Relaxed surfaces of MgBe2N2 (I4/mcm)

Miller indices refer to the conventional cell with roughly a = 5.4 Å, c = 5.6 Å. A slab's termination, or an adsorbate's site, needn't be the most stable one. Unless it was free, the lattice is the bulk crystal's, which may come from another functional.

A (001) slab (32 Be, 16 Mg and 32 N atoms), relaxed in r2SCAN+rVV10 with the first 36 atoms held:
80
Lattice="7.6889 0 0 0 7.6889 0 0 0 26.316" pbc="T T F"
N 1.922 0.606 11.658
Be 5.767 0.96 11.658
Be 0.96 1.922 11.658
Be 2.884 1.922 11.658
N 4.451 1.922 11.658
N 7.083 1.922 11.658
Be 5.767 2.884 11.658
N 1.922 3.238 11.658
N 5.767 4.451 11.658
Be 1.922 4.805 11.658
N 0.606 5.767 11.658
N 3.238 5.767 11.658
Be 4.805 5.767 11.658
Be 6.729 5.767 11.658
Be 1.922 6.729 11.658
N 5.767 7.083 11.658
Mg 0 0 13.158
Mg 3.844 0 13.158
Mg 0 3.844 13.158
Mg 3.844 3.844 13.158
N 5.767 0.606 14.657
Be 1.922 0.96 14.657
N 0.606 1.922 14.657
N 3.238 1.922 14.657
Be 4.805 1.922 14.657
Be 6.729 1.922 14.657
Be 1.922 2.884 14.657
N 5.767 3.238 14.657
N 1.922 4.451 14.657
Be 5.767 4.805 14.657
Be 0.96 5.767 14.657
Be 2.884 5.767 14.657
N 4.451 5.767 14.657
N 7.083 5.767 14.657
Be 5.767 6.729 14.657
N 1.922 7.083 14.657
Mg 0 0 7.462
Mg 3.844 0 7.462
N 5.767 0.743 7.859
N 1.922 6.946 7.859
Be 4.786 2.054 8.38
Be 6.747 2.054 8.38
Be 0.942 5.635 8.38
Be 2.903 5.635 8.38
Be 1.922 0.781 8.514
Be 5.767 6.907 8.514
Be 1.922 2.77 8.619
Be 5.767 4.919 8.619
N 0.595 1.682 8.681
N 3.249 1.682 8.681
N 4.44 6.007 8.681
N 7.094 6.007 8.681
N 5.767 3.312 8.781
N 1.922 4.377 8.781
Mg 0 3.844 10.006
Mg 3.844 3.844 10.006
Mg 0 0 10.294
Mg 3.844 0 10.294
Mg 0 3.844 16.022
Mg 3.844 3.844 16.022
Mg 0 0 16.31
Mg 3.844 0 16.31
N 1.922 0.533 17.535
N 5.767 7.156 17.535
N 4.44 2.162 17.635
N 7.094 2.162 17.635
N 0.595 5.527 17.635
N 3.249 5.527 17.635
Be 5.767 1.075 17.697
Be 1.922 6.614 17.697
Be 5.767 3.063 17.802
Be 1.922 4.626 17.802
Be 0.942 1.79 17.936
Be 2.903 1.79 17.936
Be 4.786 5.898 17.936
Be 6.747 5.898 17.936
N 1.922 3.101 18.457
N 5.767 4.588 18.457
Mg 0 3.844 18.854
Mg 3.844 3.844 18.854

A (001) slab (16 Be, 8 Mg and 16 N atoms), relaxed in r2SCAN+rVV10 with the first 20 atoms held:
40
Lattice="5.4369 0 0 0 5.4369 0 0 0 24.8165" pbc="T T F"
Be 3.399 0.68 10.159
N 1.788 0.931 10.159
N 4.506 1.788 10.159
Be 0.68 2.038 10.159
Be 4.757 3.399 10.159
N 0.931 3.649 10.159
N 3.649 4.506 10.159
Be 2.038 4.757 10.159
Mg 0 0 11.658
Mg 2.718 2.718 11.658
Be 2.038 0.68 13.158
N 3.649 0.931 13.158
N 0.931 1.788 13.158
Be 4.757 2.038 13.158
Be 0.68 3.399 13.158
N 4.506 3.649 13.158
N 1.788 4.506 13.158
Be 3.399 4.757 13.158
Mg 0 0 14.657
Mg 2.718 2.718 14.657
Be 2.027 0.691 7.163
Be 4.746 2.027 7.163
Be 0.691 3.409 7.163
Be 3.409 4.746 7.163
N 3.636 0.918 7.374
N 0.918 1.801 7.374
N 4.519 3.636 7.374
N 1.801 4.519 7.374
Mg 0 0 8.403
Mg 2.718 2.718 8.403
Be 3.398 0.68 16.298
Be 0.68 2.039 16.298
Be 4.757 3.398 16.298
Be 2.039 4.757 16.298
N 1.785 0.934 16.375
N 4.503 1.785 16.375
N 0.934 3.652 16.375
N 3.652 4.503 16.375
Mg 0 0 17.672
Mg 2.718 2.718 17.672

A (112) slab (20 Be, 10 Mg and 20 N atoms), relaxed in r2SCAN+rVV10 with the first 14 atoms held:
50
Lattice="4.8759 0 0 0 7.6889 0 0 0 25.3975" pbc="T T F"
Be 3.461 1.922 10.926
N 3.74 5.767 11.144
N 4.696 1.922 11.889
Be 0.099 5.767 12.107
Mg 3.296 0 12.699
Be 0.858 0.96 12.699
Be 0.858 2.884 12.699
Mg 3.296 3.844 12.699
N 0.858 4.451 12.699
N 0.858 7.083 12.699
Be 1.616 5.767 13.29
N 1.895 1.922 13.508
N 2.851 5.767 14.254
Be 3.13 1.922 14.472
N 3.213 1.922 7.735
Mg 2.005 0.251 7.856
Mg 2.005 3.593 7.856
Be 4.494 0.942 8.135
Be 4.494 2.902 8.135
N 0.09 4.442 8.099
Be 3.991 5.767 8.066
N 0.09 7.091 8.099
Be 0.992 5.767 8.344
N 2.531 5.767 8.75
N 0.714 1.922 8.879
Be 2.334 1.922 9.342
Be 3.066 4.768 10.084
Be 3.066 6.765 10.084
N 2.74 0.593 10.315
N 2.74 3.251 10.315
Mg 0.572 0.338 10.382
Mg 0.572 3.507 10.382
Mg 1.143 0.338 15.016
Mg 1.143 3.507 15.016
N 3.851 0.593 15.082
N 3.851 3.251 15.082
Be 3.525 4.768 15.314
Be 3.525 6.765 15.314
Be 4.257 1.922 16.055
N 1.001 1.922 16.518
N 4.06 5.767 16.647
Be 0.723 5.767 17.053
Be 2.098 0.942 17.262
Be 2.098 2.902 17.262
N 1.625 4.442 17.299
Be 2.6 5.767 17.331
N 1.625 7.091 17.299
Mg 4.586 0.251 17.541
Mg 4.586 3.593 17.541
N 3.378 1.922 17.663
